Relaxed structures from a DFT study of Ge on Ga's site next to interstitial N in GaN (P63mc)

They can include metastable forms, forms that only their symmetry keeps from distorting, and reference structures, such as a clean host or a free molecule. Many lattices were held, and may come from another functional. Learned potentials proposed many of the starting structures, and made any amorphous part.

A supercell with the defect (77 Ga, 1 Ge and 79 N atoms), relaxed in r2SCAN:
157
Lattice="11.1438 -2.7574 5.1846 -1.592 -8.2721 10.3692 6.3679 -5.5148 -10.3692" pbc="T T T"
N 8.037 -6.547 -8.426
Ga 6.374 -7.319 -7.774
N 9.567 -7.361 -5.823
N 12.757 -7.355 -5.831
N 6.36 -7.339 -5.822
N 4.67 -4.637 -5.713
Ga 6.371 -9.178 -5.197
Ga 7.963 -6.432 -5.192
Ga 11.152 -6.437 -5.186
Ga 4.759 -6.455 -5.143
N 6.364 -3.677 -3.317
N 6.375 -9.193 -3.24
N 9.548 -9.194 -3.228
N 12.726 -9.191 -3.223
N 15.909 -9.159 -3.215
N 4.771 -6.452 -3.202
N 7.941 -6.437 -3.24
N 11.097 -6.431 -3.238
N 3.165 -3.672 -3.197
Ga 4.784 -10.105 -2.641
Ga 7.96 -10.112 -2.594
Ga 11.137 -10.112 -2.588
Ga 14.322 -10.109 -2.583
Ga 6.363 -7.36 -2.584
Ga 9.523 -7.352 -2.594
Ga 12.662 -7.353 -2.582
Ga 4.791 -4.588 -2.63
Ga 7.933 -4.585 -2.63
Ga 15.711 -7.374 -2.467
N 6.42 -12.896 -0.766
N 4.769 -10.167 -0.665
N 4.785 -4.604 -0.661
N 7.953 -4.607 -0.662
N 11.133 -4.603 -0.651
N 7.951 -10.12 -0.638
N 11.136 -10.113 -0.634
N 14.314 -10.119 -0.631
N 3.184 -7.363 -0.635
N 6.357 -7.386 -0.629
N 9.532 -7.36 -0.64
N 12.7 -7.353 -0.63
N 3.196 -1.843 -0.637
Ge 4.872 -12.001 -0.179
Ga 7.989 -11.952 0.001
Ga 11.155 -11.951 0.004
Ga 14.325 -11.952 -0.005
Ga 6.363 -9.22 0.027
Ga 9.545 -9.194 0.006
Ga 12.728 -9.19 0.008
Ga 4.776 -6.436 -0.005
Ga 7.945 -6.44 -0.004
Ga 11.117 -6.437 0.005
Ga 14.275 -6.425 0.049
Ga 3.199 -3.688 -0.011
Ga 6.37 -3.684 -0.014
Ga 9.543 -3.688 -0.019
Ga 1.608 -0.94 0.003
N 5.266 -12.23 1.521
N 9.586 -14.723 1.949
N 8.101 -11.958 1.942
N 14.341 -11.947 1.949
N 3.118 -9.096 1.948
N 1.564 -6.394 1.949
N 3.213 -3.718 1.942
N 6.384 -3.685 1.944
N 9.555 -3.68 1.94
N 11.197 -11.946 1.953
N 6.347 -9.2 1.973
N 9.542 -9.194 1.959
N 12.732 -9.189 1.961
N 4.784 -6.438 1.95
N 7.962 -6.431 1.952
N 11.134 -6.434 1.958
N 4.389 -11.723 2.528
Ga 6.59 -12.994 2.558
Ga 9.638 -12.887 2.6
Ga 12.764 -12.872 2.592
Ga 7.95 -10.132 2.598
Ga 11.141 -10.111 2.594
Ga 14.321 -10.11 2.601
Ga 9.547 -7.357 2.596
Ga 12.726 -7.352 2.605
Ga 3.154 -7.289 2.591
Ga 6.377 -7.349 2.597
Ga 1.584 -4.564 2.58
Ga 4.799 -4.61 2.593
Ga 7.97 -4.596 2.594
Ga 11.144 -4.595 2.587
Ga 3.244 -1.901 2.595
Ga 6.391 -1.852 2.585
Ga 4.697 -9.917 2.717
N 14.378 -15.584 4.515
N 6.402 -12.885 4.493
N 9.572 -12.873 4.55
N 12.743 -12.868 4.546
N 1.594 -10.111 4.547
N 7.956 -10.107 4.55
N 11.143 -10.11 4.547
N 3.18 -7.323 4.542
N 6.387 -7.328 4.55
N 9.555 -7.346 4.549
N 1.593 -4.573 4.533
N 4.79 -4.591 4.547
N 11.148 -4.581 4.544
N 12.734 -7.35 4.554
N 7.985 -4.565 4.551
N 4.767 -9.994 4.655
Ga 4.75 -11.931 4.985
Ga 12.734 -14.693 5.198
Ga 7.964 -11.951 5.175
Ga 11.149 -11.945 5.195
Ga 14.317 -11.95 5.2
Ga 3.153 -9.152 5.228
Ga 6.387 -9.16 5.223
Ga 9.55 -9.188 5.185
Ga 12.732 -9.188 5.186
Ga 1.595 -6.409 5.162
Ga 4.783 -6.429 5.187
Ga 7.972 -6.411 5.188
Ga 11.145 -6.426 5.189
Ga 3.192 -3.678 5.187
Ga 6.377 -3.673 5.194
Ga 9.575 -3.653 5.208
N 12.617 -14.696 7.132
N 7.951 -11.945 7.126
N 11.128 -11.939 7.143
N 9.546 -9.181 7.138
N 1.615 -6.422 7.109
N 4.781 -6.432 7.139
N 7.96 -6.423 7.139
N 11.132 -6.405 7.138
N 3.166 -9.18 7.166
N 6.379 -9.179 7.164
Ga 4.774 -10.13 7.735
Ga 0.037 -7.374 7.668
Ga 9.535 -12.867 7.766
Ga 12.725 -12.861 7.779
Ga 1.589 -10.111 7.788
Ga 7.96 -10.111 7.774
Ga 11.137 -10.101 7.77
Ga 3.194 -7.347 7.781
Ga 6.372 -7.346 7.784
Ga 9.552 -7.341 7.771
N 4.782 -10.123 9.707
N 7.962 -10.117 9.728
N 11.147 -10.107 9.726
N 3.2 -7.358 9.728
N 6.371 -7.356 9.732
N 9.554 -7.347 9.726
Ga 11.136 -11.959 10.34
Ga 6.363 -9.197 10.349
Ga 9.551 -9.189 10.344
Ga 3.201 -9.201 10.361
N 11.143 -11.972 12.29
N 6.379 -9.192 12.308
N 9.565 -9.195 12.302
Ga 7.963 -10.114 12.908
